Relaxed point defects in La3RhO6 (R-3)

Each is one defect in a periodic cell, named by the atoms that it adds and removes. Nearby atoms may have rearranged, and its site needn't be the most stable one. Unless it was free, the lattice is the bulk crystal's, which may come from another functional.

One O vacancy (La18O35Rh6, charge +2), loosely relaxed in r2SCAN:
59
Lattice="5.086 -8.8092 0 -5.086 -8.8092 0 0 0 -10.3791" pbc="T T T"
Rh -0.005 -0.007 -10.363
O -1.2 -13.101 -9.794
O -0.57 -10.026 -9.69
O 1.843 -12.122 -9.626
O 0.669 -1.733 -9.416
O 3.28 -8.563 -9.334
O -3.966 -7.402 -9.318
La -0.926 -15.164 -8.784
La 0.885 -8.269 -8.787
La -2.499 -5.488 -8.769
La 1.57 -3.953 -8.809
Rh -0.009 -11.766 -8.641
La 3.485 -10.791 -8.46
La -2.577 -9.261 -8.522
O -1.134 -7.342 -7.895
O 1.867 -6.174 -7.894
O -0.672 -4.195 -7.933
O -1.847 -11.428 -7.658
O 0.486 -13.639 -7.556
O 1.21 -10.374 -7.547
Rh 0.013 -5.887 -6.924
O -3.234 -9.227 -6.205
O 3.897 -10.285 -6.148
O 0.687 -7.572 -5.894
O -1.828 -5.603 -5.949
O 1.154 -4.427 -5.948
La -2.408 -11.348 -5.379
La 0.94 -13.962 -5.298
La 1.628 -9.779 -5.315
La -1.611 -7.834 -5.072
Rh 0.072 -0.141 -5.07
La 2.397 -6.21 -4.98
La -0.86 -3.558 -5.009
O -0.647 -10.025 -4.468
O -1.142 -13.21 -4.408
O 1.837 -11.999 -4.436
O 3.386 -8.292 -4.264
O -4.007 -7.32 -4.308
O 0.675 -1.818 -4.169
Rh 0.015 -11.717 -3.447
O -1.275 -7.268 -2.797
O 1.741 -6.206 -2.828
O -0.622 -4.108 -2.734
O 0.7 -13.436 -2.461
O -1.808 -11.437 -2.47
O 1.172 -10.269 -2.49
La 2.61 -8.369 -1.878
La -3.493 -6.852 -1.895
La 0.884 -2.364 -1.818
La -1.61 -13.654 -1.679
Rh -0.032 -5.871 -1.728
La -0.877 -9.353 -1.586
La 2.485 -12.159 -1.524
O 3.935 -10.211 -1.027
O -3.279 -9.053 -1.003
O -0.7 -15.858 -0.919
O 0.646 -7.642 -0.703
O -1.865 -5.555 -0.676
O 1.219 -4.487 -0.705

One O vacancy (La18O35Rh6, charge +1, atomic moments summing to 0.8 μB), loosely relaxed in r2SCAN:
59
Lattice="5.086 -8.8092 0 -5.086 -8.8092 0 0 0 -10.3791" pbc="T T T"
Rh -0.005 -0.009 -10.371
O -1.202 -13.128 -9.776
O -0.572 -10.03 -9.691
O 1.837 -12.129 -9.624
O 0.667 -1.729 -9.407
O 3.277 -8.559 -9.347
O -3.957 -7.396 -9.341
La 0.889 -8.268 -8.796
La -2.497 -5.487 -8.764
La 1.58 -3.943 -8.808
La -0.91 -15.191 -8.749
Rh -0.014 -11.768 -8.638
La 3.487 -10.778 -8.46
La -2.586 -9.263 -8.516
O -1.127 -7.339 -7.909
O 1.876 -6.172 -7.9
O -0.664 -4.19 -7.947
O 0.497 -13.638 -7.559
O -1.852 -11.429 -7.649
O 1.195 -10.363 -7.566
Rh 0.019 -5.883 -6.933
O 3.862 -10.276 -6.198
O -3.207 -9.19 -6.241
O -1.813 -5.588 -5.954
O 0.688 -7.565 -5.898
O 1.155 -4.437 -5.949
La 0.953 -13.976 -5.285
La -2.455 -11.319 -5.341
La 1.636 -9.776 -5.321
Rh -5.065 -8.813 -5.2
La -1.621 -7.815 -5.07
La 2.434 -6.235 -5.001
La -0.831 -3.512 -4.993
O -0.651 -10.018 -4.452
O -1.141 -13.202 -4.412
O 1.839 -11.994 -4.435
O -3.942 -7.272 -4.27
O 3.295 -8.319 -4.214
O 0.703 -1.923 -4.114
Rh 0.017 -11.719 -3.445
O -1.264 -7.28 -2.784
O 1.752 -6.2 -2.833
O -0.665 -4.135 -2.717
O 0.693 -13.439 -2.455
O 1.168 -10.28 -2.473
O -1.788 -11.447 -2.443
La 2.614 -8.38 -1.895
La -3.492 -6.861 -1.903
La 0.881 -2.378 -1.859
La -1.62 -13.662 -1.666
Rh -0.032 -5.882 -1.722
La -0.88 -9.36 -1.581
La 2.481 -12.166 -1.52
O 3.932 -10.223 -1.018
O -3.279 -9.062 -1.009
O -0.7 -15.862 -0.927
O 0.647 -7.649 -0.701
O -1.86 -5.567 -0.663
O 1.218 -4.501 -0.695

One La vacancy (La17O36Rh6, charge -3), loosely relaxed in r2SCAN:
59
Lattice="5.086 -8.8092 0 -5.086 -8.8092 0 0 0 -10.3791" pbc="T T T"
O -1.172 -12.82 -9.821
O 1.815 -12.017 -9.734
O -0.631 -9.849 -9.682
O 3.202 -8.635 -9.583
O -3.898 -7.38 -9.556
O 0.7 -1.727 -9.399
La 0.981 -8.122 -8.814
La -2.748 -5.442 -8.778
Rh 0.023 -11.601 -8.652
La 1.774 -3.994 -8.736
La 3.516 -10.733 -8.537
La -2.635 -9.149 -8.528
O -1.2 -7.255 -7.921
O 1.683 -6.109 -7.882
O -0.732 -4.188 -7.945
O -1.796 -11.297 -7.566
O 1.285 -10.207 -7.619
O 0.718 -13.148 -7.469
Rh -0.073 -5.851 -6.904
O 3.872 -10.249 -6.22
O -3.265 -9.143 -6.209
O -0.615 -15.893 -6.034
O 0.639 -7.592 -5.896
O -1.897 -5.61 -5.883
O 1.137 -4.397 -5.939
La 0.82 -14.142 -5.41
La 1.59 -9.821 -5.352
La -2.5 -11.317 -5.316
La 2.507 -6.321 -5.12
La -0.9 -3.529 -5.064
Rh -0.005 -0.014 -5.135
La -1.625 -7.814 -5.039
O -1.156 -13.183 -4.484
O 1.828 -12.026 -4.423
O -0.678 -10.047 -4.436
O 3.214 -8.536 -4.142
O -3.844 -7.461 -4.093
O 0.627 -1.847 -4.127
Rh -0.007 -11.776 -3.451
O -1.185 -7.31 -2.77
O 1.83 -6.235 -2.783
O -0.598 -4.158 -2.794
O -1.817 -11.537 -2.46
O 0.669 -13.478 -2.445
O 1.127 -10.348 -2.431
La 2.591 -8.427 -1.864
La 0.914 -2.447 -1.85
La -3.447 -6.885 -1.836
Rh 0.017 -5.893 -1.729
La 2.512 -12.195 -1.608
La -0.889 -9.425 -1.564
La -1.548 -13.77 -1.463
O -0.632 -16.014 -1.216
O 3.97 -10.33 -1.081
O -3.24 -9.143 -1.064
O 0.612 -7.631 -0.714
O -1.833 -5.499 -0.658
O 1.242 -4.534 -0.645
Rh 0.001 -0.024 -0.077

One La vacancy (La17O36Rh6, charge -2, atomic moments summing to 1 μB), loosely relaxed in r2SCAN:
59
Lattice="5.086 -8.8092 0 -5.086 -8.8092 0 0 0 -10.3791" pbc="T T T"
O -1.139 -12.781 -9.81
O 1.804 -12.032 -9.72
O -0.591 -9.901 -9.664
O 3.206 -8.629 -9.578
O -3.892 -7.378 -9.554
O 0.704 -1.727 -9.394
La 0.992 -8.109 -8.812
La -2.723 -5.461 -8.791
La 1.742 -3.996 -8.727
Rh 0.018 -11.627 -8.646
La 3.522 -10.726 -8.542
La -2.632 -9.148 -8.526
O -1.196 -7.257 -7.923
O 1.682 -6.104 -7.872
O -0.736 -4.184 -7.942
O -1.786 -11.309 -7.569
O 1.245 -10.238 -7.634
O 0.663 -13.113 -7.482
Rh -0.078 -5.849 -6.899
O 3.88 -10.221 -6.225
O -3.282 -9.143 -6.215
O -0.589 -15.922 -6.043
O 0.638 -7.592 -5.897
O -1.911 -5.601 -5.892
O 1.132 -4.397 -5.93
La 0.816 -14.146 -5.392
La -2.509 -11.314 -5.313
La 1.588 -9.816 -5.349
Rh 5.079 -8.814 -5.15
La 2.494 -6.317 -5.112
La -0.899 -3.519 -5.064
La -1.624 -7.809 -5.041
O -1.162 -13.188 -4.487
O 1.82 -12.031 -4.44
O -0.681 -10.047 -4.439
O 3.224 -8.53 -4.152
O -3.86 -7.471 -4.103
O 0.612 -1.798 -4.13
Rh -0.009 -11.778 -3.457
O -1.181 -7.307 -2.772
O 1.834 -6.235 -2.785
O -0.591 -4.156 -2.797
O 0.668 -13.485 -2.459
O -1.817 -11.539 -2.46
O 1.131 -10.354 -2.442
La 2.593 -8.43 -1.861
La -3.437 -6.89 -1.831
La 0.908 -2.443 -1.847
Rh 0.023 -5.892 -1.727
La 2.514 -12.201 -1.615
La -0.878 -9.421 -1.569
La -1.55 -13.776 -1.479
O -0.628 -16.014 -1.215
O 3.966 -10.335 -1.061
O -3.228 -9.147 -1.047
O 0.61 -7.63 -0.708
O -1.822 -5.499 -0.65
O 1.257 -4.533 -0.639
Rh 0.005 -0.023 -0.073

One Rh vacancy (La18O36Rh5, charge -3), loosely relaxed in r2SCAN:
59
Lattice="5.086 -8.8092 0 -5.086 -8.8092 0 0 0 -10.3791" pbc="T T T"
O -1.19 -13.181 -9.711
O 1.841 -12.058 -9.71
O -0.647 -10 -9.713
O 3.03 -8.528 -9.322
O -3.817 -7.18 -9.319
O 0.782 -1.92 -9.324
La -0.843 -15.387 -8.69
La 3.576 -10.656 -8.684
La -2.73 -9.195 -8.686
La 0.795 -8.27 -8.732
La -2.481 -5.368 -8.733
La 1.68 -3.982 -8.726
Rh 0.001 -11.746 -8.645
O -1.193 -7.277 -7.833
O 1.807 -6.206 -7.838
O -0.621 -4.143 -7.841
O 0.58 -13.492 -7.586
O -1.801 -11.375 -7.584
O 1.222 -10.368 -7.585
Rh -0.001 -5.874 -6.854
O -0.612 -15.891 -6.282
O 3.895 -10.204 -6.28
O -3.284 -9.147 -6.281
O 0.655 -7.609 -5.866
O -1.832 -5.573 -5.866
O 1.176 -4.437 -5.871
La 0.853 -14.145 -5.331
La -2.506 -11.284 -5.328
La 1.651 -9.807 -5.327
Rh 0 0 -5.192
La -1.651 -7.816 -5.053
La 2.507 -6.334 -5.052
La -0.856 -3.473 -5.051
O -1.177 -13.181 -4.51
O 1.83 -12.048 -4.513
O -0.655 -10.011 -4.514
O 3.283 -8.473 -4.103
O -3.896 -7.414 -4.103
O 0.61 -1.728 -4.102
Rh 0 -11.746 -3.525
O -1.222 -7.248 -2.797
O 1.802 -6.242 -2.796
O -0.581 -4.127 -2.796
O 0.621 -13.476 -2.54
O -1.809 -11.416 -2.541
O 1.191 -10.341 -2.546
La -1.675 -13.64 -1.65
La -0.802 -9.347 -1.65
La 2.734 -8.423 -1.695
La -3.577 -6.963 -1.696
Rh -0.001 -5.872 -1.736
La 0.839 -2.228 -1.693
La 2.48 -12.25 -1.649
O -0.78 -15.7 -1.055
O 3.815 -10.439 -1.061
O -3.035 -9.091 -1.061
O 0.648 -7.62 -0.671
O -1.841 -5.559 -0.671
O 1.191 -4.436 -0.67

One interstitial O atom (La18O37Rh6, charge -2), loosely relaxed in r2SCAN:
61
Lattice="5.086 -8.8092 0 -5.086 -8.8092 0 0 0 -10.3791" pbc="T T T"
O 0.7 -1.782 -9.784
O -1.173 -13.176 -9.672
O 2.012 -12.083 -9.67
O -0.649 -10.019 -9.635
O 3.297 -8.613 -9.384
O -3.959 -7.458 -9.392
La -2.464 -5.507 -8.827
La 0.853 -8.349 -8.726
La 1.618 -3.929 -8.69
Rh 0.098 -11.775 -8.637
La -0.898 -15.281 -8.537
La 3.739 -10.758 -8.367
La -2.775 -9.372 -8.367
O -1.156 -7.384 -7.899
O 1.818 -6.212 -7.881
O -0.703 -4.314 -7.932
O 0.668 -13.555 -7.638
O 1.296 -10.413 -7.562
O -1.575 -11.475 -7.54
O 0.92 -2.23 -7.265
Rh -0.011 -5.959 -6.881
O -0.6 -15.835 -6.249
O 3.739 -10.087 -6.112
O -3.218 -8.916 -6.094
O 0.691 -7.642 -5.887
O -1.813 -5.6 -5.874
O 1.113 -4.595 -5.771
La 0.884 -14.062 -5.353
La -2.594 -11.297 -5.426
La 1.549 -9.816 -5.273
Rh -0.024 -17.556 -5.139
La -0.846 -3.45 -5.1
La -1.583 -7.789 -4.966
La 2.528 -6.312 -5.018
O -1.162 -13.164 -4.451
O 1.81 -12.019 -4.421
O -0.747 -10.039 -4.429
O 3.231 -8.434 -4.084
O -3.925 -7.295 -4.109
O 0.564 -1.705 -4.123
Rh -0.041 -11.73 -3.432
O -0.628 -4.132 -2.802
O -1.237 -7.288 -2.706
O 1.808 -6.211 -2.75
O 0.645 -13.407 -2.4
O -1.824 -11.466 -2.398
O 1.087 -10.276 -2.423
La -3.527 -6.81 -1.877
La 0.87 -2.401 -1.872
La 2.529 -8.357 -1.838
Rh -0.016 -5.868 -1.708
La 2.497 -12.12 -1.566
La -1.638 -13.674 -1.541
La -0.94 -9.37 -1.504
O 3.914 -10.181 -1.185
O -3.319 -9.027 -1.171
O -0.736 -15.842 -0.955
O -1.847 -5.517 -0.714
O 1.2 -4.491 -0.655
O 0.568 -7.622 -0.611
Rh 5.068 -8.816 -0.122

One interstitial La atom (La19O36Rh6, charge +3), loosely relaxed in r2SCAN:
61
Lattice="5.086 -8.8092 0 -5.086 -8.8092 0 0 0 -10.3791" pbc="T T T"
Rh 0 -0.001 -10.342
O -1.282 -12.937 -9.853
O 1.674 -12.262 -9.851
O -0.387 -10.042 -9.856
O 3.346 -8.542 -9.239
O -3.979 -7.44 -9.243
O 0.639 -1.646 -9.247
La 0.991 -8.148 -8.814
La -2.464 -5.597 -8.815
La 1.473 -3.881 -8.809
La -0.941 -14.852 -8.743
Rh 0.001 -11.748 -8.715
La 3.159 -11.012 -8.739
La -2.212 -9.385 -8.745
O -1.1 -7.375 -7.954
O 1.848 -6.078 -7.957
O -0.75 -4.174 -7.955
O 0.593 -13.49 -7.64
O -1.806 -11.389 -7.638
O 1.214 -10.361 -7.641
La -5.082 -8.813 -7.47
Rh 0.001 -5.875 -6.963
O -0.618 -15.834 -6.16
O 3.853 -10.24 -6.151
O -3.232 -9.168 -6.148
O 0.707 -7.578 -5.98
O -1.826 -5.637 -5.978
O 1.123 -4.411 -5.983
La 0.888 -14.087 -5.314
La -2.472 -11.342 -5.308
La 1.586 -9.807 -5.311
La -1.547 -7.801 -5.039
La 2.442 -6.256 -5.042
La -0.89 -3.572 -5.039
Rh 0.001 -0.002 -4.843
O -1.157 -13.19 -4.471
O 1.83 -12.028 -4.473
O -0.669 -10.026 -4.475
O 3.272 -8.447 -4.052
O -3.868 -7.416 -4.051
O 0.592 -1.751 -4.045
Rh 0.002 -11.748 -3.499
O -1.212 -7.257 -2.797
O 1.805 -6.233 -2.798
O -0.588 -4.133 -2.796
O 1.183 -10.296 -2.552
O 0.669 -13.491 -2.546
O -1.845 -11.45 -2.549
La 2.609 -8.374 -1.827
La -3.472 -6.878 -1.826
La 0.865 -2.362 -1.821
La -1.643 -13.661 -1.726
La 2.483 -12.214 -1.719
La -0.834 -9.363 -1.729
Rh 0.001 -5.874 -1.733
O -0.68 -15.854 -0.888
O 3.896 -10.28 -0.887
O -3.217 -9.102 -0.89
O 0.628 -7.61 -0.682
O -1.816 -5.55 -0.682
O 1.191 -4.461 -0.682

One interstitial La atom (La19O36Rh6, charge +2, atomic moments summing to 1 μB), relaxed in r2SCAN:
61
Lattice="5.086 -8.8092 0 -5.086 -8.8092 0 0 0 -10.3791" pbc="T T T"
Rh 0.001 -0.004 -10.144
O -1.299 -12.952 -9.904
O 1.679 -12.267 -9.912
O -0.411 -10.021 -9.899
O 3.444 -8.552 -8.936
La 1.003 -8.192 -8.859
O -4.029 -7.523 -8.947
O 0.595 -1.564 -8.949
Rh -0.006 -11.746 -8.795
La -2.498 -5.584 -8.834
La 1.514 -3.854 -8.841
La -0.944 -14.921 -8.718
La 3.214 -10.994 -8.715
La -2.271 -9.344 -8.685
O -1.048 -7.335 -8.052
O 1.792 -6.067 -8.051
O -0.719 -4.243 -8.063
O 0.648 -13.414 -7.708
O -1.769 -11.471 -7.668
O 1.118 -10.352 -7.7
Rh 0.005 -5.879 -7.033
La 5.054 -8.825 -6.806
O -0.772 -15.504 -6.394
O 3.627 -10.574 -6.404
O -2.888 -9.183 -6.353
O -1.857 -5.643 -6.07
O 0.731 -7.6 -6.043
O 1.13 -4.394 -6.043
La 0.836 -14.005 -5.448
La -2.429 -11.329 -5.41
La 1.553 -9.884 -5.438
La -1.487 -7.765 -5.095
La 2.413 -6.221 -5.114
La -0.916 -3.64 -5.096
O -1.17 -13.167 -4.464
O 1.807 -12.037 -4.456
O -0.664 -10.029 -4.475
O 3.276 -8.54 -4.215
O -3.793 -7.227 -4.154
O 0.544 -1.832 -4.181
Rh -4.978 -8.754 -3.988
Rh -0.011 -11.74 -3.478
O -1.216 -7.268 -2.807
O 1.826 -6.268 -2.839
O -0.593 -4.14 -2.812
O 0.644 -13.483 -2.504
O -1.872 -11.431 -2.543
O 1.189 -10.291 -2.536
La 2.651 -8.405 -1.884
La 0.853 -2.337 -1.855
La -3.484 -6.866 -1.827
Rh 0.011 -5.882 -1.77
La -1.656 -13.656 -1.718
La 2.474 -12.21 -1.715
La -0.836 -9.366 -1.706
O -0.678 -15.884 -0.822
O 3.916 -10.266 -0.819
O -3.248 -9.09 -0.822
O 0.708 -7.626 -0.745
O -1.818 -5.591 -0.72
O 1.167 -4.412 -0.739

One interstitial Rh atom (La18O36Rh7, charge +3), loosely relaxed in r2SCAN:
61
Lattice="5.086 -8.8092 0 -5.086 -8.8092 0 0 0 -10.3791" pbc="T T T"
Rh 0.001 -0.002 -10.314
O -1.288 -12.977 -9.793
O 1.712 -12.247 -9.797
O -0.421 -10.016 -9.795
O 3.519 -8.547 -8.996
O -4.071 -7.588 -8.995
O 0.556 -1.493 -8.996
La 0.982 -8.173 -8.817
La -2.483 -5.575 -8.82
La 1.505 -3.877 -8.814
Rh 0.002 -11.747 -8.692
La -0.938 -14.953 -8.612
La 3.243 -10.957 -8.607
La -2.303 -9.333 -8.605
O -1.08 -7.357 -7.95
O -0.745 -4.197 -7.952
O 1.828 -6.069 -7.949
O 0.609 -13.497 -7.618
O -1.817 -11.398 -7.613
O 1.212 -10.342 -7.618
Rh 0.002 -0.003 -7.607
Rh 0.001 -5.873 -6.944
O -0.542 -16.09 -6.325
O 4.037 -10.044 -6.322
O -3.493 -9.107 -6.322
O 0.693 -7.564 -5.941
O -1.808 -5.631 -5.942
O 1.119 -4.425 -5.945
La 0.91 -14.099 -5.337
La -2.489 -11.357 -5.331
La 1.581 -9.784 -5.332
La 2.478 -6.286 -5.052
La -1.589 -7.814 -5.046
La -0.887 -3.53 -5.047
Rh 0.001 -0.001 -4.991
O -1.154 -13.192 -4.528
O 1.827 -12.025 -4.531
O -0.672 -10.024 -4.53
O 3.223 -8.444 -4.115
O -3.836 -7.38 -4.113
O 0.609 -1.795 -4.111
Rh -0.001 -11.747 -3.534
O -1.189 -7.285 -2.812
O 1.821 -6.202 -2.812
O -0.618 -4.14 -2.816
O 0.661 -13.479 -2.557
O -1.833 -11.454 -2.559
O 1.172 -10.309 -2.559
La 2.643 -8.383 -1.901
La -3.494 -6.904 -1.901
La 0.852 -2.329 -1.899
La -1.63 -13.65 -1.657
La 2.466 -12.213 -1.661
La -0.832 -9.383 -1.658
Rh 0.003 -5.874 -1.745
O -0.673 -15.86 -0.869
O 3.897 -10.276 -0.866
O -3.223 -9.106 -0.87
O 0.685 -7.615 -0.689
O -1.847 -5.596 -0.691
O 1.165 -4.409 -0.69

One interstitial Rh atom (La18O36Rh7, charge +4, atomic moments summing to 1 μB), loosely relaxed in r2SCAN:
61
Lattice="5.086 -8.8092 0 -5.086 -8.8092 0 0 0 -10.3791" pbc="T T T"
Rh 0.002 -0.002 -10.244
O -1.3 -12.958 -9.811
O 1.7 -12.272 -9.813
O -0.395 -10.016 -9.811
O 3.524 -8.544 -8.921
O -4.071 -7.592 -8.92
O 0.553 -1.489 -8.922
La 0.989 -8.161 -8.822
La -2.473 -5.586 -8.825
La 1.49 -3.875 -8.821
Rh 0.002 -11.748 -8.7
La -0.944 -14.913 -8.631
La 3.213 -10.982 -8.631
La -2.264 -9.348 -8.628
O -1.074 -7.364 -7.948
O 1.83 -6.06 -7.948
O -0.753 -4.199 -7.95
O 0.607 -13.494 -7.618
O -1.813 -11.398 -7.616
O 1.21 -10.347 -7.619
Rh 0.002 -0.002 -7.552
Rh 0.001 -5.874 -6.946
O -0.554 -16.064 -6.327
O 4.017 -10.072 -6.325
O -3.459 -9.111 -6.324
O 0.699 -7.568 -5.944
O -1.814 -5.632 -5.944
O 1.12 -4.421 -5.95
La 0.908 -14.093 -5.349
La -2.487 -11.36 -5.344
La 1.58 -9.79 -5.345
La 2.463 -6.268 -5.053
La -0.886 -3.547 -5.051
La -1.571 -7.808 -5.049
Rh 0 -0.001 -5.048
O -1.154 -13.188 -4.536
O 1.827 -12.029 -4.537
O -0.669 -10.026 -4.539
O 3.316 -8.458 -4.126
O -3.9 -7.449 -4.126
O 0.58 -1.706 -4.121
Rh 0.001 -11.747 -3.54
O -1.208 -7.285 -2.817
O 1.816 -6.217 -2.822
O -0.608 -4.137 -2.824
O 0.66 -13.489 -2.564
O -1.84 -11.445 -2.569
O 1.183 -10.305 -2.57
La 2.633 -8.387 -1.902
La -3.492 -6.9 -1.903
La 0.858 -2.336 -1.902
Rh 0.001 -5.876 -1.754
La -1.642 -13.636 -1.67
La 2.463 -12.219 -1.669
La -0.819 -9.385 -1.666
O -0.668 -15.876 -0.832
O 3.91 -10.258 -0.83
O -3.241 -9.104 -0.831
O 0.694 -7.602 -0.699
O -1.844 -5.606 -0.705
O 1.155 -4.403 -0.702

One interstitial Rh atom (La18O36Rh7, charge +2, atomic moments summing to 1 μB), loosely relaxed in r2SCAN:
61
Lattice="5.086 -8.8092 0 -5.086 -8.8092 0 0 0 -10.3791" pbc="T T T"
Rh -5.055 -8.858 -10.341
O 1.742 -12.229 -9.795
O -0.444 -10.039 -9.806
O -1.248 -13.063 -9.724
O 0.735 -1.835 -9.538
O 3.521 -8.607 -9.028
O -4.043 -7.629 -9.009
La 0.959 -8.232 -8.812
La -2.495 -5.591 -8.821
La 1.538 -3.936 -8.815
Rh 0.027 -11.766 -8.684
La 3.353 -10.975 -8.653
La -2.37 -9.406 -8.659
La -0.933 -15.048 -8.459
O -0.74 -4.231 -7.973
O -1.102 -7.39 -7.942
O 1.807 -6.15 -7.926
O 0.656 -13.501 -7.624
O -1.798 -11.41 -7.581
O 1.268 -10.371 -7.642
Rh 0.016 -0.065 -7.61
Rh -0.016 -5.892 -6.942
O 3.991 -10.068 -6.324
O -3.457 -9.09 -6.326
O -0.683 -15.72 -6.068
O 1.094 -4.395 -5.972
O 0.662 -7.58 -5.926
O -1.815 -5.602 -5.931
La 1.584 -9.761 -5.36
La 0.873 -14.065 -5.31
La -2.529 -11.316 -5.328
La -1.627 -7.8 -5.086
Rh -0.039 -17.542 -5.048
La 2.413 -6.226 -4.996
La -0.892 -3.488 -5.046
O -1.18 -13.119 -4.502
O 1.836 -11.969 -4.495
O -0.69 -10.003 -4.509
O 3.235 -8.451 -4.112
O -3.873 -7.397 -4.112
O 0.57 -1.682 -4.114
Rh -0.011 -11.712 -3.511
O -1.21 -7.258 -2.839
O -0.591 -4.116 -2.812
O 1.851 -6.202 -2.734
O 0.658 -13.461 -2.553
O -1.826 -11.439 -2.506
O 1.171 -10.281 -2.529
La 2.631 -8.373 -1.887
La -3.49 -6.871 -1.913
La 0.886 -2.368 -1.82
La 2.468 -12.191 -1.671
La -0.831 -9.341 -1.679
Rh 0.009 -5.875 -1.741
La -1.6 -13.639 -1.584
O 3.882 -10.245 -0.94
O -3.218 -9.035 -0.95
O -0.661 -15.874 -0.822
O 0.658 -7.615 -0.678
O -1.851 -5.576 -0.702
O 1.201 -4.482 -0.69

O in place of one La atom (La17O37Rh6, charge -3), loosely relaxed in r2SCAN:
60
Lattice="5.086 -8.8092 0 -5.086 -8.8092 0 0 0 -10.3791" pbc="T T T"
O -1.095 -12.542 -9.864
O 1.844 -12.011 -9.695
O -0.593 -9.84 -9.651
O 3.216 -8.67 -9.581
O -3.871 -7.416 -9.557
O -1.362 -13.997 -9.538
O 0.713 -1.749 -9.371
La 1.004 -8.122 -8.813
La -2.755 -5.466 -8.739
La 1.746 -4.07 -8.712
Rh 0.093 -11.542 -8.589
La 3.544 -10.75 -8.503
La -2.623 -9.179 -8.502
O -1.198 -7.284 -7.888
O -0.721 -4.238 -7.925
O 1.674 -6.163 -7.79
O 1.321 -10.186 -7.582
O -1.763 -11.319 -7.543
O 0.787 -13.084 -7.407
Rh -0.085 -5.894 -6.85
O 3.883 -10.276 -6.193
O -3.263 -9.186 -6.19
O -0.585 -15.923 -6.03
O -1.916 -5.646 -5.851
O 1.134 -4.429 -5.905
O 0.623 -7.634 -5.841
La 0.821 -14.161 -5.376
La -2.487 -11.365 -5.306
La 1.59 -9.863 -5.313
La 2.515 -6.366 -5.148
Rh 0.007 -0.045 -5.115
La -1.634 -7.856 -5.012
La -0.902 -3.557 -5.046
O -1.164 -13.232 -4.432
O 1.834 -12.064 -4.371
O -0.68 -10.088 -4.394
O 3.216 -8.569 -4.136
O -3.838 -7.489 -4.066
O 0.639 -1.881 -4.118
Rh -0.008 -11.817 -3.407
O 1.814 -6.277 -2.797
O -0.605 -4.19 -2.78
O -1.181 -7.34 -2.743
O 0.659 -13.517 -2.396
O -1.806 -11.576 -2.411
O 1.128 -10.39 -2.399
La 2.591 -8.489 -1.854
La -3.432 -6.911 -1.801
La 0.929 -2.47 -1.842
Rh 0.016 -5.918 -1.715
La 2.519 -12.237 -1.58
La -1.6 -13.877 -1.528
La -0.882 -9.447 -1.547
O -0.617 -16.096 -1.273
O 3.98 -10.371 -1.065
O -3.22 -9.182 -1.043
O 0.628 -7.647 -0.705
O -1.815 -5.521 -0.613
O 1.226 -4.531 -0.646
Rh 0.016 -0.063 -0.073

O in place of one La atom (La17O37Rh6, charge -5), loosely relaxed in r2SCAN:
60
Lattice="5.086 -8.8092 0 -5.086 -8.8092 0 0 0 -10.3791" pbc="T T T"
O 2.481 -6.152 -9.968
O -1.065 -12.563 -9.909
O 1.914 -12.003 -9.68
O -0.471 -9.794 -9.647
O 3.311 -8.77 -9.561
O -3.816 -7.409 -9.521
O 0.764 -1.722 -9.339
La 1.218 -7.891 -8.899
La 1.903 -4.269 -8.822
La -2.658 -5.474 -8.72
Rh 0.115 -11.523 -8.627
La 3.602 -10.775 -8.464
La -2.507 -9.223 -8.534
O -1.09 -7.271 -7.856
O -0.628 -4.255 -7.865
O -1.728 -11.331 -7.558
O 1.39 -10.13 -7.579
O 0.769 -13.162 -7.49
O 1.786 -6.15 -7.443
Rh -0.051 -5.886 -6.718
O 3.893 -10.238 -6.171
O -3.267 -9.175 -6.229
O -0.592 -15.911 -6.031
O -1.956 -5.641 -5.873
O 0.604 -7.598 -5.653
O 1.096 -4.428 -5.705
La 0.81 -14.152 -5.418
La -2.508 -11.362 -5.346
La 1.59 -9.809 -5.33
Rh 0.004 -0.024 -5.117
La -1.657 -7.867 -5.01
La 2.536 -6.33 -5.026
La -0.945 -3.53 -5.04
O -1.133 -13.179 -4.51
O 1.81 -12.039 -4.431
O -0.687 -10.091 -4.446
O 0.632 -1.849 -4.157
O 3.243 -8.55 -4.08
O -3.844 -7.464 -4.076
Rh -0.007 -11.805 -3.435
O -1.202 -7.352 -2.766
O 1.792 -6.241 -2.751
O -0.678 -4.162 -2.81
O -1.824 -11.577 -2.487
O 0.687 -13.489 -2.407
O 1.157 -10.357 -2.43
La 0.949 -2.413 -1.893
La 2.588 -8.373 -1.778
La -3.391 -6.883 -1.815
Rh -0.023 -5.88 -1.728
La 2.516 -12.177 -1.559
La -0.856 -9.491 -1.538
O -0.521 -16.116 -1.306
La -1.577 -13.857 -1.301
O 4.013 -10.317 -1.11
O -3.153 -9.158 -1.017
O 0.484 -7.666 -0.762
O 1.014 -4.349 -0.731
O -1.827 -5.489 -0.613
Rh -5.001 -8.88 -0.068
